Relaxed crystal structures

RbCuSe2 (P4/mbm), relaxed in r2SCAN:
{"group": "P4/mbm", "cell": {"a": 7.953, "c": 3.562}, "sites": [["Rb", "2a", 0, 0, 0], ["Cu", "2d", 0, 0.5, 0], ["Se", "4h", 0.1349, 0.6349, 0.5]]}

RbKCu2Se4 (P4/m), relaxed in r2SCAN:
{"group": "P4/m", "cell": {"a": 7.798, "c": 3.549}, "sites": [["Rb", "1a", 0, 0, 0], ["K", "1c", 0.5, 0.5, 0], ["Cu", "2e", 0, 0.5, 0], ["Se", "4k", 0.145, 0.3691, 0.5]]}

Rb3Cu4Se8 (P4/m), relaxed in r2SCAN:
{"group": "P4/m", "cell": {"a": 7.821, "c": 7.312}, "sites": [["Rb", "1a", 0, 0, 0], ["Rb", "1b", 0, 0, 0.5], ["Rb", "1c", 0.5, 0.5, 0], ["Cu", "2e", 0, 0.5, 0], ["Cu", "2f", 0, 0.5, 0.5], ["Se", "8l", 0.1306, 0.3706, 0.2502]]}

Rb2CuAuSe4 (P42/mnm), relaxed in r2SCAN:
{"group": "P4_2/mnm", "cell": {"a": 7.994, "c": 7.3}, "sites": [["Rb", "4c", 0, 0.5, 0], ["Cu", "2a", 0, 0, 0], ["Au", "2b", 0, 0, 0.5], ["Se", "8j", 0.1401, 0.1401, 0.2366]]}

RbCuSe2 (Cmcm), relaxed in r2SCAN:
{"group": "Cmcm", "cell": {"a": 6.03, "b": 13.695, "c": 7.002}, "sites": [["Rb", "4c", 0, 0.1655, 0.25], ["Cu", "4c", 0, 0.4983, 0.25], ["Se", "8f", 0, 0.3885, 0.5025]]}

RbNaCu2Se4 (P4/m), relaxed in r2SCAN:
{"group": "P4/m", "cell": {"a": 7.549, "c": 3.523}, "sites": [["Rb", "1a", 0, 0, 0], ["Na", "1c", 0.5, 0.5, 0], ["Cu", "2e", 0, 0.5, 0], ["Se", "4k", 0.1631, 0.3778, 0.5]]}
